Relaxed structures from a DFT study of gaseous GeMeBr; name: bromo(methyl)germanium

They can include metastable forms and fragments. An ion may have rearranged or come apart. Learned potentials proposed many of the starting structures.

The neutral form of GeMeBr (1 Br, 1 C, 1 Ge and 3 H atoms, singlet), relaxed in ωB97X-D3(BJ):
6
pbc="F F F"
Ge -1.436 -0.495 -0.038
C 0.388 0.11 -0.507
H 1.124 -0.551 -0.039
H 0.54 0.117 -1.589
H 0.554 1.115 -0.108
Br -1.171 -0.297 2.281

The cation of GeMeBr (1 Br, 1 C, 1 Ge and 3 H atoms, charge +1, doublet), relaxed in ωB97X-D3(BJ):
6
pbc="F F F"
Ge -1.282 -0.407 0.087
C 0.496 0.152 -0.534
H 1.194 -0.552 -0.071
H 0.54 0.124 -1.621
H 0.633 1.162 -0.137
Br -1.58 -0.479 2.275

The anion of GeMeBr (1 Br, 1 C, 1 Ge and 3 H atoms, charge -1, doublet), relaxed in ωB97X-D3(BJ):
6
pbc="F F F"
Ge 0.162 1.33 0.838
C 0.262 -0.113 -0.589
H 0.877 0.253 -1.422
H -0.733 -0.362 -0.971
H 0.716 -1.028 -0.195
Br -1.283 -0.081 2.338
